Relaxed surfaces of Co3AuFe8 (P4/mmm)

Miller indices refer to the conventional cell with roughly a = 4.1 Å, c = 8.7 Å. A slab's termination, or an adsorbate's site, needn't be the most stable one. Unless it was free, the lattice is the bulk crystal's, which may come from another functional.

A (001) slab (2 Au, 6 Co and 16 Fe atoms, net moment 56.7 μB), relaxed in r2SCAN with the first 10 atoms held:
24
Lattice="4.0508 0 0 0 4.0508 0 0 0 30.2849" pbc="T T F"
Fe 2.025 0 11.534
Fe 0 2.025 11.534
Co 0 0 12.964
Fe 2.025 2.025 12.951
Fe 2.025 0 14.327
Fe 0 2.025 14.327
Co 0 0 15.957
Au 2.025 2.025 15.957
Fe 2.025 0 17.588
Fe 0 2.025 17.588
Au 2.025 2.025 7.047
Co 0 0 7.325
Fe 2.025 0 8.706
Fe 0 2.025 8.706
Co 0 0 10.141
Fe 2.025 2.025 10.133
Co 0 0 18.964
Fe 2.025 2.025 18.98
Fe 2.025 0 20.385
Fe 0 2.025 20.385
Co 0 0 21.844
Fe 2.025 2.025 21.841
Fe 2.025 0 23.161
Fe 0 2.025 23.161

A (100) slab (3 Au, 9 Co and 24 Fe atoms, net moment 85.2 μB), relaxed in r2SCAN with the first 12 atoms held:
36
Lattice="4.0508 0 0 0 8.8475 0 0 0 24.3471" pbc="T T F"
Au 2.025 0 11.161
Fe 0 1.63 11.161
Fe 2.025 3.006 11.161
Fe 0 4.424 11.161
Fe 2.025 5.841 11.161
Fe 0 7.217 11.161
Co 0 0 13.186
Fe 2.025 1.63 13.186
Co 0 2.993 13.186
Fe 2.025 4.424 13.186
Co 0 5.854 13.186
Fe 2.025 7.217 13.186
Au 2.025 0 7.024
Fe 2.025 2.99 7.106
Fe 2.025 5.857 7.106
Fe 0 1.604 7.166
Fe 0 4.424 7.188
Fe 0 7.243 7.166
Co 0 0 9.149
Fe 2.025 1.603 9.088
Co 0 2.989 9.142
Fe 2.025 4.424 9.134
Co 0 5.859 9.142
Fe 2.025 7.245 9.088
Au 2.025 0 15.2
Fe 0 1.615 15.235
Fe 2.025 2.99 15.227
Fe 0 4.424 15.221
Fe 2.025 5.857 15.227
Fe 0 7.233 15.235
Co 0 0 17.094
Co 0 2.985 17.138
Co 0 5.862 17.138
Fe 2.025 4.424 17.226
Fe 2.025 1.596 17.305
Fe 2.025 7.252 17.305

A (113) slab (6 Au, 18 Co and 48 Fe atoms, net moment 170 μB), relaxed in r2SCAN:
72
Lattice="5.7288 0 0 2.8644 12.3337 0 0 0 24.7104" pbc="T T F"
Fe 1.454 4.228 7.107
Fe 4.275 4.228 7.107
Fe 5.729 2.228 7.159
Au 2.864 6.393 7.164
Fe 5.729 10.533 7.219
Fe 1.423 0.188 7.264
Fe 4.305 0.188 7.264
Co 2.864 2.227 7.293
Fe 4.336 8.548 7.303
Fe 7.121 8.548 7.303
Co 5.729 6.421 7.379
Co 2.864 10.527 7.375
Fe 1.398 2.207 9.129
Fe 4.331 2.207 9.129
Fe 2.864 0.198 9.248
Co 5.729 0.224 9.265
Co 2.864 4.359 9.252
Au 5.729 4.395 9.274
Fe 4.287 6.551 9.342
Fe 7.171 6.551 9.342
Fe 2.864 8.521 9.306
Co 5.729 8.533 9.308
Fe 4.303 10.527 9.288
Fe 7.155 10.527 9.288
Fe 1.423 0.186 11.257
Fe 4.306 0.186 11.257
Au 2.864 2.341 11.275
Co 5.729 2.36 11.324
Fe 4.295 8.521 11.337
Fe 7.162 8.521 11.337
Fe 2.864 10.543 11.3
Co 5.729 10.548 11.32
Fe 1.439 4.52 11.42
Fe 4.289 4.52 11.42
Co 2.864 6.5 11.355
Fe 5.729 6.511 11.352
Fe 4.289 10.529 13.29
Fe 7.168 10.529 13.29
Co 2.864 0.355 13.387
Au 5.729 0.374 13.435
Fe 2.864 4.506 13.411
Co 5.729 4.501 13.39
Fe 4.295 6.527 13.373
Fe 7.162 6.527 13.373
Co 2.864 8.549 13.356
Fe 5.729 8.537 13.358
Fe 1.441 2.529 13.454
Fe 4.288 2.529 13.454
Co 2.864 2.491 15.446
Fe 1.426 4.521 15.423
Fe 4.303 4.521 15.423
Fe 2.864 6.528 15.405
Co 5.729 6.516 15.402
Fe 4.287 8.497 15.368
Fe 7.171 8.497 15.368
Au 5.729 10.653 15.436
Fe 5.729 2.517 15.462
Co 2.864 10.69 15.458
Fe 1.467 0.508 15.581
Fe 4.262 0.508 15.581
Co 2.864 4.522 17.336
Co 5.729 8.627 17.331
Co 5.729 0.488 17.417
Fe 1.441 2.527 17.447
Fe 4.288 2.527 17.447
Fe 4.336 6.501 17.408
Fe 7.121 6.501 17.408
Fe 5.729 4.516 17.491
Au 2.864 8.656 17.547
Fe 2.864 0.487 17.551
Fe 4.275 10.821 17.603
Fe 7.183 10.821 17.603

A (112) slab (5 Au, 15 Co and 40 Fe atoms, net moment 142.3 μB), relaxed in r2SCAN with the first 22 atoms held:
60
Lattice="5.7288 0 0 0 10.5402 0 0 0 25.8171" pbc="T T F"
Au 0 5.87 10.717
Co 2.864 5.87 10.717
Fe 1.432 3.723 11.033
Fe 4.297 3.723 11.033
Co 0 1.8 11.494
Fe 2.864 1.789 11.487
Fe 1.432 10.361 11.919
Fe 4.297 10.361 11.919
Co 2.864 8.382 12.343
Fe 0 8.393 12.351
Fe 1.432 6.46 12.805
Fe 4.297 6.46 12.805
Co 0 4.313 13.121
Au 2.864 4.313 13.121
Fe 1.432 2.166 13.437
Fe 4.297 2.166 13.437
Fe 0 0.233 13.891
Co 2.864 0.244 13.898
Fe 1.432 8.805 14.323
Fe 4.297 8.805 14.323
Co 0 6.826 14.748
Fe 2.864 6.837 14.755
Fe 1.463 2.921 7.218
Fe 4.266 2.921 7.218
Fe 0 1.003 7.522
Co 2.864 0.999 7.657
Fe 1.388 9.575 7.967
Fe 4.34 9.575 7.967
Au 2.864 7.438 8.259
Co 0 7.502 8.459
Fe 1.424 5.305 8.565
Fe 4.304 5.305 8.565
Fe 0 3.37 9.066
Co 2.864 3.394 9.103
Fe 1.432 1.375 9.532
Fe 4.297 1.375 9.532
Fe 2.864 9.944 9.93
Co 0 9.96 9.935
Fe 1.435 8.016 10.362
Fe 4.294 8.016 10.362
Fe 1.421 4.9 15.251
Fe 4.308 4.9 15.251
Au 0 2.745 15.52
Co 2.864 2.756 15.543
Fe 1.436 0.6 15.873
Fe 4.292 0.6 15.873
Co 0 9.189 16.285
Fe 2.864 9.225 16.297
Fe 1.439 7.23 16.724
Fe 4.29 7.23 16.724
Co 2.864 5.2 17.118
Fe 0 5.271 17.229
Fe 1.445 3.264 17.636
Fe 4.284 3.264 17.636
Co 0 1.091 17.775
Au 2.864 1.132 17.992
Fe 1.352 9.553 18.254
Fe 4.377 9.553 18.254
Fe 0 7.507 18.643
Co 2.864 7.699 18.559
